Relaxed structures from a DFT study of the Σ29 (423)[11-2] symmetric tilt grain boundary in bcc Mo

They can include metastable forms and reference structures, such as a clean host or a free molecule. Learned potentials proposed many of the starting structures, and made any amorphous part.

One form of the boundary (Mo86), relaxed in r2SCAN:
86
Lattice="7.7178 0 0 1.2863 6.9269 0 0 0 25.5957" pbc="T T T"
Mo 4.696 0.952 0.303
Mo 3.424 3.337 0.61
Mo 2.142 5.722 0.898
Mo 7.272 1.19 1.167
Mo 5.965 3.583 1.478
Mo 4.698 5.968 1.793
Mo 2.146 1.423 2.093
Mo 0.854 3.82 2.334
Mo 7.26 6.197 2.578
Mo 4.664 1.697 2.963
Mo 3.426 4.067 3.295
Mo 2.168 6.45 3.523
Mo 7.26 1.927 3.715
Mo 5.913 4.347 4.182
Mo 4.69 6.71 4.551
Mo 2.129 2.141 4.775
Mo 0.838 4.513 4.888
Mo 7.268 6.894 5.009
Mo 4.504 2.526 5.787
Mo 3.314 4.829 6.048
Mo 0.718 0.231 6.099
Mo 7.163 2.621 6.137
Mo 5.626 0.599 7.307
Mo 8.164 5.179 7.375
Mo 1.805 2.891 7.458
Mo 2.992 0.492 7.648
Mo 5.484 4.953 7.884
Mo 6.848 2.657 8.615
Mo 0.478 0.277 8.772
Mo 3.052 4.817 8.939
Mo 4.247 2.422 9.263
Mo 6.853 6.898 9.699
Mo 8.18 4.546 9.908
Mo 1.768 2.162 10.154
Mo 4.316 6.682 10.423
Mo 5.561 4.314 10.762
Mo 6.872 1.93 11.104
Mo 1.748 6.464 11.35
Mo 3.024 4.077 11.622
Mo 4.292 1.688 11.935
Mo 6.867 6.216 12.244
Mo 8.167 3.833 12.526
Mo 1.742 1.44 12.793
Mo 4.308 5.975 13.101
Mo 5.58 3.59 13.408
Mo 6.862 1.205 13.696
Mo 1.732 5.737 13.965
Mo 3.039 3.344 14.276
Mo 4.306 0.959 14.591
Mo 6.858 5.504 14.891
Mo 8.15 3.107 15.132
Mo 1.744 0.73 15.376
Mo 4.34 5.23 15.761
Mo 5.578 2.86 16.093
Mo 6.836 0.477 16.321
Mo 1.744 5 16.513
Mo 3.091 2.58 16.98
Mo 4.315 0.217 17.349
Mo 6.875 4.786 17.573
Mo 0.448 2.414 17.686
Mo 1.736 0.033 17.806
Mo 4.5 4.401 18.585
Mo 5.69 2.098 18.845
Mo 1.841 4.306 18.935
Mo 8.286 6.696 18.896
Mo 3.378 6.328 20.105
Mo 0.84 1.748 20.173
Mo 7.199 4.036 20.256
Mo 6.012 6.434 20.445
Mo 3.52 1.973 20.682
Mo 2.156 4.27 21.413
Mo 8.526 6.65 21.57
Mo 5.952 2.11 21.737
Mo 4.757 4.505 22.061
Mo 2.151 0.029 22.497
Mo 0.824 2.381 22.706
Mo 7.236 4.765 22.952
Mo 4.688 0.245 23.221
Mo 3.443 2.613 23.56
Mo 2.132 4.997 23.902
Mo 7.256 0.463 24.148
Mo 5.98 2.85 24.42
Mo 4.712 5.239 24.733
Mo 2.137 0.711 25.041
Mo 0.837 3.094 25.323
Mo 7.262 5.487 25.59

One form of the boundary (Mo86), relaxed in r2SCAN:
86
Lattice="7.7178 0 0 1.2863 6.9269 0 0 0 25.5919" pbc="T T T"
Mo 7.881 4.132 0.036
Mo 6.601 6.51 0.322
Mo 4.043 1.971 0.639
Mo 2.757 4.364 0.936
Mo 1.467 6.756 1.206
Mo 6.597 2.22 1.48
Mo 5.312 4.618 1.792
Mo 2.751 0.07 2.108
Mo 1.481 2.452 2.384
Mo 7.896 4.846 2.636
Mo 5.3 0.315 2.967
Mo 4.03 2.697 3.296
Mo 2.777 5.089 3.579
Mo 0.173 0.56 3.806
Mo 6.583 2.936 4.04
Mo 5.291 5.37 4.486
Mo 2.768 0.795 4.832
Mo 1.495 3.179 5.006
Mo 7.9 5.563 5.138
Mo 5.179 1.09 5.729
Mo 3.97 3.478 6.06
Mo 2.705 5.82 6.246
Mo 7.864 1.24 6.331
Mo 6.561 3.584 6.454
Mo 7.566 6.337 7.499
Mo 2.524 1.675 7.602
Mo 1.229 3.988 7.581
Mo 4.912 6.274 7.872
Mo 7.494 1.642 8.845
Mo 6.221 4.04 8.77
Mo 2.422 6.199 8.985
Mo 3.642 3.76 9.252
Mo 4.89 1.356 9.484
Mo 7.568 5.901 10.008
Mo 1.157 3.508 10.226
Mo 2.418 1.113 10.419
Mo 4.937 5.704 10.79
Mo 6.236 3.266 11.167
Mo 7.548 0.9 11.376
Mo 2.42 5.429 11.646
Mo 3.692 3.033 11.927
Mo 4.951 0.65 12.237
Mo 7.539 5.199 12.558
Mo 1.123 2.795 12.832
Mo 2.403 0.416 13.118
Mo 4.962 4.955 13.435
Mo 6.247 2.562 13.732
Mo 7.537 0.171 14.002
Mo 2.407 4.707 14.276
Mo 3.692 2.308 14.588
Mo 6.253 6.857 14.904
Mo 7.523 4.475 15.18
Mo 1.108 2.081 15.432
Mo 3.704 6.612 15.763
Mo 4.974 4.229 16.092
Mo 6.227 1.838 16.375
Mo 8.831 6.367 16.602
Mo 2.421 3.991 16.836
Mo 3.713 1.557 17.282
Mo 6.237 6.131 17.628
Mo 7.509 3.748 17.802
Mo 1.104 1.364 17.934
Mo 3.825 5.837 18.525
Mo 5.034 3.449 18.856
Mo 6.299 1.107 19.042
Mo 1.14 5.687 19.127
Mo 2.443 3.343 19.25
Mo 1.438 0.59 20.295
Mo 7.775 2.938 20.377
Mo 6.48 5.252 20.398
Mo 4.093 0.653 20.668
Mo 2.783 2.887 21.566
Mo 1.51 5.285 21.641
Mo 6.582 0.728 21.781
Mo 5.362 3.167 22.048
Mo 4.114 5.571 22.28
Mo 1.436 1.026 22.804
Mo 7.847 3.418 23.022
Mo 6.586 5.814 23.215
Mo 4.067 1.223 23.586
Mo 2.768 3.661 23.963
Mo 1.456 6.027 24.172
Mo 6.584 1.498 24.442
Mo 5.313 3.894 24.723
Mo 4.053 6.277 25.033
Mo 1.465 1.728 25.354

One form of the boundary (Mo172), relaxed in r2SCAN:
172
Lattice="15.4356 0 0 1.2863 6.9269 0 0 0 25.593" pbc="T T T"
Mo 15.226 4.997 0.013
Mo 4.893 0.473 0.181
Mo 12.667 0.474 0.349
Mo 3.598 2.868 0.504
Mo 11.41 2.874 0.656
Mo 2.342 5.251 0.836
Mo 10.122 5.27 0.92
Mo 7.528 0.738 1.12
Mo 15.217 0.707 1.157
Mo 6.196 3.116 1.308
Mo 13.928 3.101 1.529
Mo 4.882 5.497 1.653
Mo 12.688 5.478 1.882
Mo 2.342 0.926 2.017
Mo 10.145 0.972 2.13
Mo 8.86 3.363 2.319
Mo 1.065 3.329 2.354
Mo 7.512 5.738 2.506
Mo 15.216 5.689 2.613
Mo 4.897 1.15 2.694
Mo 12.619 1.222 3.052
Mo 3.577 3.601 3.152
Mo 11.425 3.614 3.368
Mo 2.395 5.95 3.493
Mo 10.129 6.053 3.535
Mo 7.534 1.482 3.631
Mo 15.208 1.423 3.719
Mo 6.173 3.845 3.768
Mo 13.867 3.749 4.417
Mo 4.839 6.124 4.499
Mo 2.365 1.65 4.731
Mo 12.634 6.227 4.667
Mo 10.157 1.724 4.886
Mo 1.096 3.993 4.95
Mo 8.873 4.066 4.929
Mo 7.492 6.367 5.003
Mo 4.955 1.782 5.072
Mo 15.272 6.323 5.053
Mo 7.811 1.395 6.234
Mo 15.515 1.461 6.246
Mo 6.535 3.798 6.212
Mo 11.679 3.66 6.331
Mo 2.678 6.042 6.284
Mo 10.368 5.982 6.294
Mo 3.877 3.744 6.491
Mo 12.903 1.355 6.615
Mo 5.362 1.153 7.339
Mo 15.659 5.724 7.382
Mo 9.229 3.32 7.521
Mo 1.48 3.356 7.513
Mo 7.915 5.699 7.451
Mo 10.506 0.973 7.638
Mo 2.784 0.983 7.722
Mo 13.077 5.531 7.856
Mo 5.266 5.555 8.108
Mo 14.29 3.176 8.236
Mo 6.625 3.116 8.612
Mo 0.208 0.758 8.701
Mo 7.967 0.715 8.776
Mo 10.556 5.26 8.908
Mo 2.791 5.285 8.972
Mo 11.819 2.884 9.13
Mo 4.017 2.91 9.314
Mo 13.06 0.516 9.455
Mo 5.326 0.465 9.742
Mo 15.647 5.026 9.854
Mo 7.932 5.014 9.954
Mo 1.498 2.65 10.138
Mo 9.257 2.618 10.131
Mo 10.554 0.237 10.347
Mo 2.753 0.257 10.47
Mo 13.101 4.787 10.633
Mo 5.307 4.788 10.814
Mo 14.364 2.406 10.967
Mo 6.618 2.386 11.12
Mo 0.214 0.017 11.313
Mo 9.235 6.919 11.335
Mo 10.54 4.532 11.546
Mo 2.773 4.553 11.647
Mo 11.832 2.151 11.82
Mo 4.035 2.162 11.98
Mo 14.389 6.7 12.136
Mo 6.6 6.688 12.291
Mo 7.905 4.296 12.519
Mo 15.66 4.308 12.479
Mo 9.223 1.896 12.733
Mo 1.496 1.93 12.81
Mo 11.829 6.454 12.977
Mo 4.055 6.453 13.145
Mo 13.124 4.059 13.301
Mo 5.312 4.052 13.452
Mo 14.38 1.675 13.633
Mo 6.6 1.657 13.717
Mo 9.194 6.189 13.917
Mo 1.505 6.22 13.953
Mo 10.526 3.811 14.104
Mo 2.794 3.826 14.325
Mo 11.839 1.43 14.449
Mo 4.034 1.449 14.678
Mo 14.38 6.001 14.813
Mo 6.577 5.955 14.927
Mo 7.862 3.564 15.116
Mo 15.657 3.598 15.151
Mo 9.21 1.189 15.302
Mo 1.505 1.238 15.409
Mo 11.825 5.777 15.49
Mo 4.102 5.704 15.848
Mo 13.145 3.326 15.949
Mo 5.297 3.313 16.165
Mo 6.593 0.874 16.331
Mo 14.327 0.977 16.289
Mo 9.188 5.445 16.427
Mo 1.513 5.504 16.516
Mo 10.549 3.082 16.565
Mo 2.855 3.177 17.213
Mo 11.883 0.803 17.296
Mo 4.088 0.7 17.463
Mo 14.357 5.276 17.527
Mo 7.849 2.861 17.725
Mo 15.626 2.934 17.746
Mo 6.565 5.203 17.682
Mo 1.45 0.604 17.849
Mo 9.23 0.56 17.799
Mo 11.767 5.145 17.868
Mo 10.187 3.129 19.009
Mo 1.207 5.466 19.042
Mo 8.91 5.532 19.031
Mo 6.354 0.945 19.091
Mo 14.044 0.885 19.081
Mo 5.042 3.267 19.128
Mo 12.845 3.183 19.288
Mo 3.819 5.572 19.412
Mo 11.36 5.774 20.136
Mo 1.063 1.203 20.178
Mo 8.807 1.228 20.248
Mo 7.493 3.607 20.318
Mo 15.242 3.571 20.309
Mo 6.215 5.954 20.434
Mo 13.937 5.944 20.518
Mo 3.645 1.396 20.653
Mo 11.456 1.372 20.905
Mo 2.432 3.751 21.033
Mo 10.097 3.811 21.408
Mo 16.514 6.168 21.498
Mo 8.755 6.212 21.573
Mo 6.165 1.667 21.705
Mo 13.931 1.642 21.768
Mo 4.903 4.043 21.926
Mo 12.705 4.017 22.111
Mo 3.662 6.411 22.252
Mo 11.396 6.462 22.539
Mo 1.075 1.901 22.65
Mo 8.789 1.913 22.75
Mo 7.464 4.309 22.927
Mo 15.223 4.277 22.934
Mo 6.168 6.69 23.143
Mo 13.969 6.67 23.266
Mo 3.621 2.14 23.429
Mo 11.415 2.139 23.61
Mo 2.358 4.52 23.763
Mo 10.104 4.541 23.916
Mo 7.487 0.008 24.132
Mo 16.508 6.91 24.109
Mo 6.182 2.395 24.343
Mo 13.949 2.374 24.444
Mo 4.89 4.776 24.616
Mo 12.686 4.765 24.777
Mo 2.333 0.227 24.933
Mo 10.122 0.239 25.087
Mo 1.062 2.619 25.275
Mo 8.817 2.631 25.315
Mo 7.499 5.031 25.53

One form of the boundary (Mo86), relaxed in r2SCAN:
86
Lattice="7.7178 0 0 1.2863 6.9269 0 0 0 25.5806" pbc="T T T"
Mo 1.151 4.362 0.014
Mo 7.59 6.742 0.31
Mo 5.019 2.223 0.606
Mo 3.719 4.609 0.912
Mo 1.148 0.052 1.148
Mo 7.574 2.456 1.455
Mo 6.29 4.867 1.77
Mo 3.733 0.305 2.044
Mo 2.439 2.697 2.342
Mo 1.152 5.055 2.682
Mo 6.323 0.554 2.927
Mo 5.013 2.982 3.249
Mo 3.696 5.322 3.604
Mo 1.141 0.751 3.677
Mo 7.475 3.234 4.086
Mo 6.312 5.645 4.455
Mo 3.959 1.069 4.593
Mo 2.036 2.808 5.133
Mo 8.757 5.776 5.327
Mo 6.71 1.357 5.776
Mo 5.122 3.789 5.827
Mo 3.357 6.858 5.94
Mo 2.798 4.324 6.871
Mo 3.983 1.775 7.121
Mo 6.463 6.325 7.133
Mo 7.782 4.017 7.312
Mo 1.391 1.711 7.819
Mo 4.033 6.127 8.284
Mo 5.308 3.735 8.485
Mo 6.578 1.379 8.655
Mo 1.359 5.963 8.861
Mo 2.671 3.512 9.36
Mo 3.997 1.124 9.638
Mo 6.611 5.66 9.842
Mo 7.859 3.303 10.151
Mo 1.398 0.888 10.458
Mo 3.983 5.426 10.795
Mo 5.287 3.04 11.057
Mo 6.577 0.656 11.317
Mo 1.412 5.197 11.615
Mo 2.701 2.797 11.94
Mo 3.999 0.406 12.224
Mo 6.567 4.949 12.507
Mo 7.853 2.565 12.804
Mo 1.414 0.185 13.101
Mo 3.985 4.704 13.396
Mo 5.285 2.318 13.702
Mo 7.856 6.875 13.939
Mo 1.43 4.471 14.245
Mo 2.714 2.06 14.56
Mo 5.271 6.622 14.834
Mo 6.565 4.23 15.132
Mo 7.852 1.872 15.472
Mo 2.681 6.372 15.717
Mo 3.991 3.945 16.039
Mo 5.308 1.605 16.395
Mo 7.863 6.176 16.467
Mo 1.529 3.693 16.876
Mo 2.692 1.282 17.246
Mo 5.045 5.858 17.383
Mo 6.968 4.119 17.923
Mo 0.247 1.151 18.117
Mo 3.882 3.138 18.617
Mo 2.294 5.57 18.567
Mo 5.648 0.069 18.73
Mo 6.206 2.603 19.661
Mo 2.541 0.602 19.923
Mo 5.021 5.152 19.912
Mo 1.222 2.91 20.102
Mo 7.613 5.216 20.609
Mo 4.971 0.8 21.074
Mo 3.696 3.192 21.276
Mo 2.426 5.547 21.446
Mo 7.645 0.964 21.651
Mo 6.333 3.415 22.15
Mo 5.007 5.803 22.428
Mo 2.393 1.267 22.632
Mo 1.145 3.624 22.941
Mo 7.606 6.038 23.248
Mo 5.021 1.501 23.586
Mo 3.717 3.887 23.848
Mo 2.427 6.271 24.107
Mo 7.592 1.73 24.405
Mo 6.303 4.13 24.73
Mo 5.005 6.52 25.015
Mo 2.437 1.978 25.297

The cleaved cell (Mo86), relaxed in r2SCAN:
86
Lattice="7.7178 0 0 1.2863 6.9269 0 0 0 38.5919" pbc="T T F"
Mo 7.556 6.566 7.011
Mo 1.046 4.22 7.265
Mo 2.36 1.784 7.529
Mo 4.984 6.347 7.771
Mo 6.254 3.955 8.026
Mo 7.526 1.551 8.255
Mo 2.387 6.115 8.492
Mo 3.676 3.741 8.759
Mo 4.95 1.391 9.025
Mo 7.53 5.915 9.388
Mo 1.096 3.542 9.666
Mo 2.372 1.148 9.941
Mo 4.953 5.683 10.234
Mo 6.24 3.285 10.533
Mo 7.528 0.896 10.847
Mo 2.384 5.434 11.133
Mo 3.676 3.045 11.412
Mo 4.951 0.65 11.716
Mo 7.525 5.182 12.041
Mo 1.105 2.795 12.325
Mo 2.4 0.407 12.614
Mo 4.958 4.94 12.912
Mo 6.23 2.55 13.205
Mo 7.522 0.163 13.481
Mo 2.402 4.699 13.76
Mo 3.689 2.298 14.068
Mo 6.25 6.851 14.385
Mo 7.518 4.475 14.657
Mo 1.095 2.083 14.907
Mo 3.698 6.612 15.237
Mo 4.971 4.232 15.561
Mo 6.226 1.842 15.845
Mo 8.827 6.367 16.075
Mo 2.416 3.991 16.307
Mo 3.707 1.564 16.743
Mo 6.231 6.131 17.095
Mo 7.505 3.745 17.276
Mo 1.105 1.363 17.416
Mo 3.819 5.835 17.989
Mo 5.034 3.446 18.34
Mo 6.294 1.104 18.515
Mo 1.132 5.686 18.602
Mo 2.438 3.346 18.726
Mo 1.437 0.575 19.773
Mo 7.778 2.924 19.859
Mo 6.485 5.24 19.885
Mo 4.094 0.647 20.157
Mo 2.797 2.886 21.033
Mo 1.515 5.281 21.117
Mo 6.581 0.732 21.264
Mo 5.365 3.171 21.539
Mo 4.108 5.578 21.787
Mo 1.443 1.032 22.284
Mo 7.858 3.424 22.508
Mo 6.595 5.819 22.704
Mo 4.081 1.235 23.075
Mo 2.774 3.666 23.442
Mo 1.456 6.034 23.652
Mo 6.593 1.502 23.927
Mo 5.325 3.893 24.205
Mo 4.064 6.269 24.509
Mo 1.477 1.724 24.827
Mo 7.886 4.126 25.105
Mo 6.605 6.503 25.391
Mo 4.046 1.97 25.698
Mo 2.762 4.372 25.984
Mo 1.47 6.757 26.267
Mo 6.609 2.218 26.548
Mo 5.319 4.617 26.878
Mo 2.756 0.078 27.177
Mo 1.465 2.469 27.459
Mo 7.897 4.861 27.748
Mo 5.325 0.32 28.059
Mo 4.037 2.719 28.358
Mo 2.743 5.111 28.656
Mo 0.181 0.575 28.929
Mo 6.615 2.951 29.206
Mo 5.325 5.354 29.568
Mo 2.762 0.78 29.838
Mo 1.472 3.152 30.104
Mo 7.9 5.516 30.344
Mo 5.343 0.995 30.569
Mo 4.071 3.381 30.821
Mo 2.734 5.743 31.066
Mo 7.852 1.254 31.331
Mo 6.642 3.602 31.581
